Relaxed surfaces of KTa14N35Si14 (P-6)

Miller indices refer to the conventional cell with roughly a = 7.8 Å, c = 14.7 Å. A slab's termination, or an adsorbate's site, needn't be the most stable one. Unless it was free, the lattice is the bulk crystal's, which may come from another functional.

A (0001) slab (2 K, 70 N, 28 Si and 28 Ta atoms, net moment 7.2 μB), relaxed in r2SCAN+rVV10:
128
Lattice="7.7765 0 0 0 13.4692 0 0 0 30.3574" pbc="T T F"
K 0.005 -0.001 7.922
N 1.655 0.318 10.245
N 6.676 1.271 10.243
N 7.227 11.881 10.245
N 3.889 2.241 10.253
N 1.109 3.199 10.259
N 6.11 4.165 10.253
N 3.331 5.129 10.256
N 0.554 6.092 10.257
N 5.553 7.056 10.256
N 2.776 8.019 10.258
N -0.001 8.984 10.257
N 5 9.946 10.257
N 2.219 10.911 10.262
N 4.449 12.83 10.259
Si 3.338 0.645 10.775
Si 0.56 1.617 10.809
Si 5.552 2.572 10.766
Si 2.779 3.532 10.764
Si 7.774 4.494 10.762
Si 4.997 5.453 10.756
Si 2.22 6.414 10.757
Si 7.219 7.374 10.757
Si 4.442 8.336 10.758
Si 1.666 9.295 10.766
Si 6.663 10.254 10.768
Si 3.89 11.22 10.774
Si 1.12 12.176 10.812
Si 6.1 13.147 10.81
N 3.326 0.638 12.49
N 0.554 1.596 12.508
N 5.56 2.555 12.484
N 2.776 3.522 12.486
N 0 4.484 12.485
N 5 5.448 12.48
N 2.22 6.413 12.482
N 7.221 7.378 12.482
N 4.444 8.342 12.483
N 1.666 9.306 12.488
N 6.668 10.274 12.487
N 3.888 11.23 12.493
N 1.108 12.192 12.51
N 6.114 13.15 12.508
Ta 4.445 3.844 13.741
Ta 1.666 4.808 13.741
Ta 6.665 5.772 13.738
Ta 3.888 6.735 13.735
Ta 1.11 7.698 13.741
Ta 6.111 8.662 13.741
Ta 3.333 9.623 13.746
Ta 0 0 13.772
Ta 4.996 0.963 13.757
Ta 2.225 1.924 13.757
Ta 7.219 2.886 13.753
Ta 0.555 10.582 13.757
Ta 5.554 11.545 13.758
Ta 2.779 12.508 13.761
N 3.333 0.642 15.187
N 0.556 1.604 15.189
N 5.554 2.565 15.18
N 2.778 3.528 15.176
N 0 4.49 15.174
N 4.999 5.451 15.166
N 2.221 6.414 15.167
N 7.221 7.377 15.17
N 4.444 8.339 15.169
N 1.666 9.3 15.177
N 6.666 10.262 15.181
N 3.888 11.224 15.184
N 1.111 12.185 15.191
N 6.109 13.149 15.191
Ta 0 0 16.623
Ta 4.998 0.963 16.617
Ta 2.223 1.927 16.617
Ta 7.221 2.888 16.611
Ta 4.443 3.848 16.601
Ta 1.666 4.81 16.599
Ta 6.667 5.774 16.597
Ta 3.888 6.734 16.585
Ta 1.108 7.698 16.6
Ta 6.113 8.658 16.6
Ta 3.331 9.621 16.604
Ta 0.556 10.579 16.616
Ta 5.554 11.543 16.616
Ta 2.777 12.506 16.619
N 4.996 5.457 17.847
N 2.226 6.415 17.849
N 4.442 8.331 17.85
N 3.332 0.643 17.875
N 0.556 1.608 17.875
N 5.554 2.571 17.869
N 2.78 3.54 17.871
N 0 4.495 17.865
N 7.215 7.372 17.867
N 1.672 9.29 17.874
N 6.664 10.257 17.872
N 3.888 11.219 17.873
N 1.111 12.183 17.877
N 6.109 13.148 17.875
Si 5.008 5.441 19.546
Si 2.212 6.412 19.547
Si 4.449 8.352 19.548
Si 3.331 0.64 19.601
Si 0.554 1.601 19.599
Si 5.554 2.56 19.591
Si 2.775 3.52 19.589
Si 0.002 4.486 19.583
Si 7.226 7.38 19.582
Si 1.663 9.307 19.591
Si 6.668 10.266 19.593
Si 3.886 11.228 19.595
Si 1.109 12.188 19.602
Si 6.108 13.148 19.601
N 1.665 0.321 20.101
N 6.664 1.285 20.099
N 3.888 2.249 20.101
N 1.112 3.212 20.1
N 6.107 4.176 20.095
N 3.339 5.146 20.113
N 0.561 6.095 20.098
N 5.543 7.052 20.112
N 2.788 8.005 20.115
N 0 8.975 20.104
N 4.997 9.934 20.099
N 2.222 10.899 20.104
N 7.219 11.864 20.101
N 4.442 12.826 20.101
K 3.894 6.734 22.436

A (10-10) slab (2 K, 70 N, 28 Si and 28 Ta atoms, net moment 5.8 μB), relaxed in r2SCAN+rVV10 with the first 50 atoms held:
128
Lattice="7.7765 0 0 0 14.7974 0 0 0 28.7028" pbc="T T F"
N 2.22 0 11.946
N 2.224 2.68 11.945
Si 2.213 4.388 11.947
Si 2.213 10.41 11.947
N 2.224 12.117 11.945
N 0.559 4.918 12.266
N 0.559 9.88 12.266
Ta 6.667 1.429 12.587
Ta 6.667 13.368 12.587
N 5 0 12.909
N 4.998 2.68 12.906
Si 5.005 4.388 12.915
Si 5.005 10.41 12.915
N 4.998 12.117 12.906
N 3.336 4.93 13.218
N 3.336 9.867 13.218
Ta 1.666 1.429 13.551
Ta 1.666 13.368 13.551
N 0 0 13.87
N 0 2.691 13.87
Si 0 4.414 13.87
Si 0 10.383 13.87
N 0 12.106 13.87
N 6.108 4.918 14.188
N 6.108 9.88 14.188
Ta 4.444 1.43 14.515
Ta 4.444 13.367 14.515
N 2.778 0 14.832
N 2.779 2.695 14.827
Si 2.778 4.418 14.835
Si 2.778 10.38 14.835
N 2.779 12.102 14.827
N 1.11 4.918 15.156
N 1.11 9.88 15.156
Ta 7.22 1.429 15.472
Ta 7.22 13.368 15.472
N 5.554 0 15.795
N 5.558 2.695 15.798
Si 5.552 4.418 15.793
Si 5.552 10.38 15.793
N 5.558 12.102 15.798
N 3.888 4.923 16.115
N 3.888 9.874 16.115
Ta 2.225 1.43 16.434
Ta 2.225 13.367 16.434
Si 0.558 4.388 16.748
Si 0.558 10.41 16.748
N 0.557 0 16.755
N 0.555 2.68 16.758
N 0.555 12.117 16.758
Ta 0.478 1.411 7.82
Ta 0.478 13.387 7.82
N 6.752 2.695 7.884
N 6.752 12.102 7.884
N 6.835 0 8.184
Si 6.52 4.247 8.435
Si 6.52 10.55 8.435
N 5.098 5.036 8.579
N 5.098 9.761 8.579
Ta 3.298 1.408 8.774
N 1.747 2.732 8.801
N 1.747 12.065 8.801
Ta 3.298 13.39 8.774
N 1.702 0 9.008
Si 1.681 4.469 9.067
Si 1.681 10.329 9.067
N 0.008 4.892 9.45
N 0.008 9.906 9.45
Ta 6.163 1.429 9.65
Ta 6.163 13.368 9.65
N 4.464 2.669 9.9
K 6.01 7.399 9.857
N 4.464 12.128 9.9
N 4.508 0 9.952
Si 4.441 4.426 10
Si 4.441 10.372 10
N 2.782 4.881 10.366
N 2.782 9.916 10.366
Ta 1.134 1.433 10.638
Ta 1.134 13.365 10.638
N 7.241 0 10.98
N 7.234 2.668 10.96
N 7.234 12.13 10.96
Si 7.217 4.386 11.056
Si 7.217 10.411 11.056
N 5.553 4.884 11.335
N 5.553 9.913 11.335
Ta 3.91 1.428 11.591
Ta 3.91 13.37 11.591
N 6.664 4.855 17.04
N 6.664 9.942 17.04
Ta 5.016 1.431 17.449
Ta 5.016 13.367 17.449
N 3.357 0 17.707
Si 3.313 4.432 17.673
Si 3.313 10.365 17.673
N 3.353 2.653 17.752
N 3.353 12.144 17.752
N 1.675 4.875 17.965
N 1.675 9.922 17.965
Ta 0.102 1.461 18.44
Ta 0.102 13.336 18.44
Si 6.176 4.472 18.707
Si 6.176 10.326 18.707
N 6.176 0 18.794
N 6.151 2.659 18.791
N 6.151 12.138 18.791
N 4.468 4.899 18.916
N 4.468 9.898 18.916
N 1.25 0 19.434
Ta 2.744 1.471 19.402
Ta 2.744 13.327 19.402
N 1.155 2.695 19.609
Si 1.051 4.476 19.648
Si 1.051 10.321 19.648
N 1.155 12.102 19.609
N 7.257 5.021 19.823
N 7.257 9.777 19.823
Ta 5.345 1.539 20.284
Si 3.609 4.397 20.316
Si 3.609 10.401 20.316
Ta 5.345 13.259 20.284
N 4.047 0 20.496
N 3.997 2.802 20.721
N 2.214 5.099 20.72
N 2.214 9.698 20.72
N 3.997 11.996 20.721
K 0.544 7.399 20.889

A (10-10) slab (3 K, 105 N, 42 Si and 42 Ta atoms, net moment 9.5 μB), relaxed in r2SCAN+rVV10 with the first 46 atoms held:
192
Lattice="7.7765 0 0 0 14.7974 0 0 0 35.4374" pbc="T T F"
Ta 7.22 1.429 15.472
Ta 7.22 13.368 15.472
N 5.554 0 15.795
N 5.558 2.695 15.798
Si 5.552 4.418 15.793
Si 5.552 10.38 15.793
N 5.558 12.102 15.798
N 3.888 4.923 16.115
N 3.888 9.874 16.115
Ta 2.225 1.43 16.434
Ta 2.225 13.367 16.434
Si 0.558 4.388 16.748
Si 0.558 10.41 16.748
N 0.557 0 16.755
N 0.555 2.68 16.758
N 0.555 12.117 16.758
N 6.673 4.93 17.085
N 6.673 9.867 17.085
Ta 4.996 1.43 17.396
Ta 4.996 13.367 17.396
N 3.332 0 17.717
N 3.328 2.695 17.72
Si 3.335 4.418 17.717
Si 3.335 10.38 17.717
N 3.328 12.102 17.72
N 1.656 4.93 18.041
N 1.656 9.867 18.041
Ta 0 1.422 18.36
K 0 7.399 18.36
Ta 0 13.375 18.36
N 6.108 0 18.68
N 6.112 2.68 18.68
Si 6.101 4.388 18.682
Si 6.101 10.41 18.682
N 6.112 12.117 18.68
N 4.447 4.918 19
N 4.447 9.88 19
Ta 2.779 1.429 19.321
Ta 2.779 13.368 19.321
N 1.112 0 19.644
N 1.109 2.68 19.641
Si 1.117 4.388 19.649
Si 1.117 10.41 19.649
N 1.109 12.117 19.641
N 7.224 4.93 19.953
N 7.224 9.867 19.953
Ta 0.508 1.416 7.797
Ta 0.508 13.381 7.797
N 6.786 2.713 7.878
N 6.786 12.084 7.878
N 6.864 0 8.15
Si 6.554 4.256 8.46
Si 6.554 10.541 8.46
N 5.138 5.054 8.609
N 5.138 9.743 8.609
Ta 3.323 1.415 8.749
Ta 3.323 13.382 8.749
N 1.773 2.745 8.795
N 1.773 12.053 8.795
N 1.729 0 8.975
Si 1.711 4.478 9.098
Si 1.711 10.319 9.098
N 0.038 4.904 9.483
N 0.038 9.893 9.483
Ta 6.183 1.433 9.618
Ta 6.183 13.364 9.618
N 4.529 0 9.915
N 4.486 2.679 9.882
K 6.064 7.399 9.855
N 4.486 12.119 9.882
Si 4.468 4.434 10.021
Si 4.468 10.364 10.021
N 2.812 4.9 10.401
N 2.812 9.898 10.401
Ta 1.156 1.437 10.604
Ta 1.156 13.361 10.604
N 7.261 0 10.94
N 7.253 2.674 10.936
N 7.253 12.123 10.936
Si 7.239 4.389 11.084
Si 7.239 10.408 11.084
N 5.572 4.894 11.372
N 5.572 9.903 11.372
Ta 3.927 1.429 11.564
Ta 3.927 13.369 11.564
N 2.246 0 11.903
N 2.249 2.681 11.904
N 2.249 12.117 11.904
Si 2.245 4.404 11.987
Si 2.245 10.393 11.987
N 0.58 4.901 12.315
N 0.58 9.896 12.315
Ta 6.686 1.425 12.535
Ta 6.686 13.372 12.535
N 5.006 0 12.86
N 5.01 2.675 12.885
Si 5.004 4.398 12.949
Si 5.004 10.399 12.949
N 5.01 12.122 12.885
N 3.344 4.899 13.259
N 3.344 9.898 13.259
Ta 1.683 1.429 13.506
Ta 1.683 13.368 13.506
N 0.012 0 13.84
N 0.006 2.677 13.861
Si 0.007 4.4 13.904
Si 0.007 10.398 13.904
N 0.006 12.12 13.861
N 6.121 4.907 14.211
N 6.121 9.89 14.211
Ta 4.447 1.429 14.482
Ta 4.447 13.369 14.482
N 2.783 0 14.807
N 2.774 2.681 14.829
Si 2.781 4.407 14.849
Si 2.781 10.39 14.849
N 2.774 12.117 14.829
N 1.116 4.908 15.171
N 1.116 9.889 15.171
Ta 5.558 1.421 20.292
Ta 5.558 13.377 20.292
N 3.898 0 20.614
N 3.891 2.669 20.613
Si 3.89 4.403 20.598
Si 3.89 10.395 20.598
N 3.891 12.129 20.613
N 2.224 4.884 20.907
N 2.224 9.913 20.907
Ta 0.575 1.419 21.27
Ta 0.575 13.379 21.27
N 6.685 0 21.592
N 6.676 2.665 21.575
Si 6.662 4.4 21.554
Si 6.662 10.397 21.554
N 6.676 12.132 21.575
N 5.002 4.873 21.858
N 5.002 9.925 21.858
Ta 3.353 1.416 22.236
Ta 3.353 13.381 22.236
Si 1.681 4.391 22.517
Si 1.681 10.407 22.517
N 1.694 0 22.589
N 1.676 2.651 22.568
N 1.676 12.147 22.568
N 0.018 4.873 22.793
N 0.018 9.924 22.793
Ta 6.143 1.416 23.213
Ta 6.143 13.382 23.213
N 4.485 0 23.52
N 4.438 2.643 23.525
Si 4.448 4.405 23.476
Si 4.448 10.393 23.476
N 4.438 12.155 23.525
N 2.782 4.856 23.758
N 2.782 9.942 23.758
Ta 1.148 1.422 24.218
Ta 1.148 13.375 24.218
Si 7.222 4.422 24.382
Si 7.222 10.375 24.382
N 7.268 0 24.48
N 7.261 2.653 24.507
N 7.261 12.145 24.507
N 5.585 4.882 24.67
N 5.585 9.915 24.67
Ta 4.011 1.459 25.208
Ta 4.011 13.338 25.208
Si 2.303 4.47 25.437
Si 2.303 10.327 25.437
N 2.309 0 25.57
N 2.283 2.664 25.551
N 0.597 4.905 25.624
N 0.597 9.892 25.624
N 2.283 12.133 25.551
N 5.161 0 26.208
Ta 6.647 1.476 26.166
Ta 6.647 13.321 26.166
N 5.065 2.712 26.359
Si 4.96 4.49 26.368
Si 4.96 10.307 26.368
N 5.065 12.086 26.359
N 3.393 5.045 26.53
N 3.393 9.752 26.53
Ta 1.471 1.545 27.048
Si 7.516 4.41 27.032
Si 7.516 10.387 27.032
Ta 1.471 13.253 27.048
N 0.18 0 27.268
N 6.125 5.125 27.428
N 6.125 9.672 27.428
N 0.133 2.825 27.469
N 0.133 11.972 27.469
K 4.446 7.399 27.638

A (0001) slab (1 K, 35 N, 14 Si and 14 Ta atoms, net moment 3.7 μB), relaxed in r2SCAN+rVV10 with the first 21 atoms held:
64
Lattice="7.7765 0 0 -3.8882 6.7346 0 0 0 27.889" pbc="T T F"
N 3.332 0.643 12.71
N 0.557 1.605 12.71
N 5.554 2.565 12.71
N 2.778 3.527 12.71
N 0 4.49 12.71
N -2.777 5.45 12.71
N 2.22 6.414 12.71
Ta 0 0 14.133
Ta 4.996 0.964 14.141
Ta 2.225 1.926 14.141
Ta -0.557 2.888 14.139
Ta 4.444 3.845 14.141
Ta 1.666 4.809 14.139
Ta -1.109 5.773 14.139
N 3.328 0.64 15.406
N 0.555 1.601 15.391
N 5.558 2.562 15.406
N 2.779 3.533 15.406
N 0 4.49 15.401
N -2.779 5.453 15.391
N 2.224 6.414 15.391
N 1.666 0.321 7.812
N 6.665 1.283 7.812
N 3.888 2.245 7.812
N 1.111 3.207 7.812
N -1.666 4.169 7.812
N 3.333 5.131 7.812
N 0.555 6.093 7.812
Si 3.333 0.641 8.292
Si 0.555 1.603 8.292
Si 5.555 2.566 8.292
Si 2.777 3.528 8.292
Si 0 4.49 8.292
Si -2.777 5.452 8.292
Si 2.222 6.414 8.292
N 3.333 0.641 10.029
N 0.556 1.604 10.029
N 5.555 2.566 10.029
N 2.777 3.528 10.029
N 0 4.49 10.029
N -2.777 5.451 10.029
N 2.221 6.414 10.029
Ta 0 0 11.278
Ta 4.998 0.963 11.279
Ta 2.223 1.924 11.279
Ta -0.555 2.886 11.279
Ta 4.443 3.847 11.279
Ta 1.666 4.811 11.279
Ta -1.111 5.773 11.279
Si 3.336 0.644 17.112
Si 0.56 1.617 17.078
Si 5.55 2.567 17.112
Si 2.778 3.523 17.112
Si 0 4.49 17.109
Si -2.768 5.441 17.078
Si 2.208 6.411 17.078
N 1.11 3.204 17.647
N -1.669 4.171 17.647
N 0.559 6.094 17.647
N 1.653 0.318 17.66
N 6.674 1.273 17.66
N 3.888 2.245 17.652
N 3.337 5.144 17.66
K 0 0 19.887

A (10-10) slab (2 K, 70 N, 28 Si and 28 Ta atoms, net moment 5.4 μB), relaxed in r2SCAN+rVV10 with the first 46 atoms held:
128
Lattice="7.7765 0 0 0 14.7974 0 0 0 29.0292" pbc="T T F"
N 0 4.923 12.27
N 0 9.874 12.27
Ta 6.113 1.43 12.589
Ta 6.113 13.367 12.589
N 4.445 0 12.91
N 4.443 2.68 12.913
Si 4.447 4.388 12.903
Si 4.447 10.41 12.903
N 4.443 12.117 12.913
N 2.785 4.93 13.24
N 2.785 9.867 13.24
Ta 1.108 1.43 13.551
Ta 1.108 13.367 13.551
N 7.221 0 13.872
N 7.216 2.695 13.875
Si 7.223 4.418 13.872
Si 7.223 10.38 13.872
N 7.216 12.102 13.875
N 5.544 4.93 14.196
N 5.544 9.867 14.196
Ta 3.888 1.422 14.515
K 3.888 7.399 14.515
Ta 3.888 13.375 14.515
N 2.22 0 14.835
N 2.224 2.68 14.835
Si 2.213 4.388 14.837
Si 2.213 10.41 14.837
N 2.224 12.117 14.835
N 0.559 4.918 15.155
N 0.559 9.88 15.155
Ta 6.667 1.429 15.476
Ta 6.667 13.368 15.476
N 5 0 15.799
N 4.998 2.68 15.796
Si 5.005 4.388 15.804
Si 5.005 10.41 15.804
N 4.998 12.117 15.796
N 3.336 4.93 16.108
N 3.336 9.867 16.108
Ta 1.666 1.429 16.44
Ta 1.666 13.368 16.44
N 0 0 16.759
N 0 2.691 16.759
Si 0 4.414 16.759
Si 0 10.383 16.759
N 0 12.106 16.759
Ta 7.679 1.436 7.827
Ta 7.679 13.361 7.827
N 6.218 2.726 7.896
N 6.218 12.071 7.896
N 6.296 0 8.207
Si 5.964 4.296 8.428
Si 5.964 10.502 8.428
N 4.509 5 8.54
N 4.509 9.797 8.54
Ta 2.757 1.418 8.786
N 1.206 2.729 8.799
N 1.206 12.069 8.799
Ta 2.757 13.379 8.786
N 1.164 0 9.006
Si 1.129 4.476 9.08
Si 1.129 10.321 9.08
N 7.239 4.883 9.447
N 7.239 9.915 9.447
Ta 5.615 1.442 9.663
Ta 5.615 13.355 9.663
N 3.911 2.679 9.911
N 3.911 12.118 9.911
N 3.961 0 9.952
Si 3.894 4.47 9.993
Si 3.894 10.327 9.993
N 2.228 4.891 10.383
N 2.228 9.907 10.383
Ta 0.583 1.438 10.641
Ta 0.583 13.359 10.641
N 6.691 0 10.987
N 6.682 2.681 10.969
Si 6.655 4.422 11.042
Si 6.655 10.375 11.042
N 6.682 12.116 10.969
N 4.992 4.89 11.345
N 4.992 9.908 11.345
Ta 3.358 1.431 11.591
Ta 3.358 13.367 11.591
N 1.672 0 11.936
N 1.681 2.686 11.935
N 1.681 12.112 11.935
Si 1.666 4.416 11.965
Si 1.666 10.381 11.965
N 6.102 4.873 17.041
N 6.102 9.924 17.041
Ta 4.46 1.426 17.452
Ta 4.46 13.371 17.452
N 2.8 0 17.712
Si 2.756 4.428 17.681
Si 2.756 10.37 17.681
N 2.798 2.66 17.75
N 2.798 12.137 17.75
N 1.124 4.899 17.965
N 1.124 9.899 17.965
Ta 7.323 1.462 18.439
Ta 7.323 13.335 18.439
Si 5.618 4.469 18.718
Si 5.618 10.328 18.718
N 5.619 0 18.797
N 5.595 2.665 18.794
N 5.595 12.133 18.794
N 3.911 4.907 18.917
N 3.911 9.89 18.917
N 0.694 0 19.438
Ta 2.183 1.473 19.402
Ta 2.183 13.324 19.402
N 0.601 2.705 19.609
N 0.601 12.093 19.609
Si 0.495 4.481 19.654
Si 0.495 10.316 19.654
N 6.704 5.034 19.82
N 6.704 9.763 19.82
Ta 4.786 1.537 20.285
Si 3.052 4.398 20.322
Si 3.052 10.399 20.322
Ta 4.786 13.261 20.285
N 3.488 0 20.498
N 3.444 2.807 20.726
N 1.659 5.107 20.723
N 1.659 9.691 20.723
N 3.444 11.991 20.726
K 7.765 7.399 20.922

A (10-11) slab (3 K, 105 N, 42 Si and 42 Ta atoms, net moment 9.3 μB), relaxed in r2SCAN+rVV10 with the first 71 atoms held:
192
Lattice="7.7765 0 0 3.8882 16.2579 0 0 0 37.213" pbc="T T F"
N 10.561 15.694 15.436
N 7.776 7.299 15.482
Si 2.778 5.328 15.645
N 8.886 4.74 15.73
Ta 9.442 8.58 15.714
N 5 10.146 15.722
Si 7.223 14.966 15.798
Ta 6.667 11.581 16.021
N 10 12.985 15.955
N 5.544 15.298 16.306
N 2.779 6.899 16.351
Si 5.552 4.931 16.517
N 3.888 4.338 16.601
Ta 4.444 8.18 16.591
N 7.776 9.748 16.597
Si 9.99 14.538 16.664
N 4.998 12.587 16.83
Ta 9.442 11.181 16.898
N 5.558 6.497 17.235
N 8.335 14.889 17.174
Si 8.335 4.563 17.398
N 6.673 3.929 17.481
Ta 7.22 7.784 17.463
N 2.778 9.35 17.473
Si 5.005 14.138 17.545
K 7.776 1.155 17.618
N 7.776 12.198 17.711
Ta 4.444 10.783 17.776
N 11.113 14.506 18.046
N 8.331 6.113 18.115
Si 3.335 4.134 18.268
Ta 2.225 7.385 18.338
N 5.554 8.951 18.349
N 1.656 3.533 18.351
Si 7.776 13.766 18.425
Ta 7.22 10.386 18.647
N 10.555 11.805 18.584
N 6.108 14.093 18.923
N 3.328 5.701 18.984
N 4.447 3.147 19.229
Si 6.101 3.762 19.159
Ta 4.996 6.986 19.214
N 8.333 8.553 19.222
Si 10.554 13.37 19.305
Ta 10.001 9.988 19.523
N 5.558 11.403 19.468
N 8.886 13.692 19.804
N 6.112 5.317 19.864
Si 1.117 3.361 20.039
N 7.224 2.741 20.091
Ta 7.776 6.594 20.094
N 3.332 8.155 20.098
Si 5.552 12.973 20.177
N 8.331 10.992 20.336
Ta 4.996 9.59 20.398
N 8.886 4.918 20.739
N 3.888 13.299 20.679
Si 3.888 2.941 20.898
N 2.22 2.351 20.979
Ta 2.779 6.19 20.966
N 6.108 7.756 20.975
Si 8.335 12.55 21.034
N 3.328 10.607 21.217
Ta 7.776 9.183 21.272
N 3.888 4.51 21.612
N 6.673 12.904 21.565
Si 6.666 2.538 21.774
Ta 5.554 5.79 21.844
N 4.998 1.95 21.86
N 8.888 7.357 21.852
Si 3.335 12.176 21.928
N 7.317 8.15 7.945
Si 8.762 8.864 8.137
N 9.003 10.518 8.278
Si 3.922 8.428 8.648
Ta 10.478 11.736 8.728
N 2.258 7.898 8.825
N 3.991 10.138 9.091
Si 6.689 8.058 9.487
Ta 5.542 11.344 9.607
N 9.075 12.891 9.645
N 5.021 7.51 9.666
Ta 10.494 14.328 9.894
N 6.699 9.733 10.119
Ta 8.398 10.973 10.391
N 3.943 12.553 10.39
Si 9.445 7.674 10.469
N 9 15.49 10.496
N 7.784 7.116 10.556
Ta 5.541 13.93 10.755
N 9.471 9.303 11.079
Si 4.462 7.312 11.307
Ta 3.37 10.576 11.285
N 6.744 12.17 11.252
N 3.986 15.126 11.346
N 2.794 6.709 11.409
Si 4.869 0.418 11.644
Ta 8.397 13.603 11.572
N 4.462 8.908 11.957
N 3.422 1.055 12.078
Si 7.221 6.924 12.183
Ta 6.142 10.188 12.164
N 9.475 11.753 12.186
Si 7.792 0.312 12.322
N 5.562 6.325 12.264
N 6.697 14.628 12.321
K 2.022 3.287 12.539
Ta 3.368 13.199 12.463
N 6.132 0.567 12.833
N 7.229 8.508 12.856
Ta 8.9 9.8 13.047
N 8.348 5.916 13.129
Si 2.226 6.564 13.065
N 4.462 11.356 13.061
Si 6.685 16.174 13.155
Ta 6.143 12.796 13.343
N 9.469 14.204 13.288
N 1.129 0.201 13.692
N 2.224 8.122 13.738
Si 5.004 6.131 13.917
Ta 3.902 9.396 13.933
N 7.221 10.962 13.938
N 3.328 5.517 13.979
Si 9.435 15.735 14.093
Ta 8.898 12.401 14.228
N 4.461 13.797 14.161
N 4.99 7.702 14.611
N 7.775 16.05 14.565
Si 7.769 5.738 14.79
Ta 6.664 8.99 14.819
N 10.006 10.561 14.824
N 6.112 5.131 14.859
Si 4.453 15.327 14.917
Ta 3.9 11.991 15.111
N 7.216 13.398 15.067
N 6.106 10.182 22.091
Ta 2.789 8.77 22.154
N 9.444 12.487 22.418
N 6.646 4.129 22.513
Si 1.653 2.137 22.611
N 7.792 1.601 22.67
Ta 8.352 5.379 22.746
N 3.904 6.924 22.761
Si 6.113 11.774 22.79
Ta 5.568 8.363 23.035
N 8.891 9.76 22.962
N 4.44 12.087 23.288
N 1.693 3.71 23.418
N 2.8 1.181 23.543
Si 4.511 1.652 23.546
Ta 3.358 4.948 23.647
N 6.694 6.538 23.607
Si 8.876 11.345 23.641
N 3.888 9.339 23.849
Ta 8.353 7.95 23.922
N 7.224 11.663 24.135
N 5.597 0.68 24.323
Si 7.164 1.266 24.376
N 4.492 3.265 24.361
Ta 6.219 4.512 24.54
N 1.704 6.134 24.483
Si 3.901 10.934 24.519
N 6.65 8.941 24.715
Ta 3.359 7.536 24.839
K 10.454 14.414 24.882
Si 1.942 1.065 25.031
N 10.012 11.29 24.979
N 0.549 0.25 25.093
N 7.271 2.897 25.079
Ta 1.082 4.104 25.416
Si 6.667 10.562 25.414
N 4.519 5.679 25.469
N 9.473 8.542 25.605
Ta 6.23 7.171 25.769
N 4.996 10.864 25.842
N 2.335 2.342 26.06
N 7.371 5.428 26.058
Ta 3.682 3.682 26.189
Si 9.431 10.199 26.241
Ta 8.864 6.789 26.642
N 4.493 8.117 26.55
N 7.802 10.513 26.695
N 2.394 4.993 27.027
Si 4.517 9.808 27.21
N 7.28 7.842 27.318
Ta 3.693 6.489 27.47
N 2.815 10.129 27.552
Si 7.176 9.479 28.125
N 2.352 7.475 28.361
N 5.589 9.844 28.437
Si 9.745 9.103 28.651
N 8.362 9.566 29.307
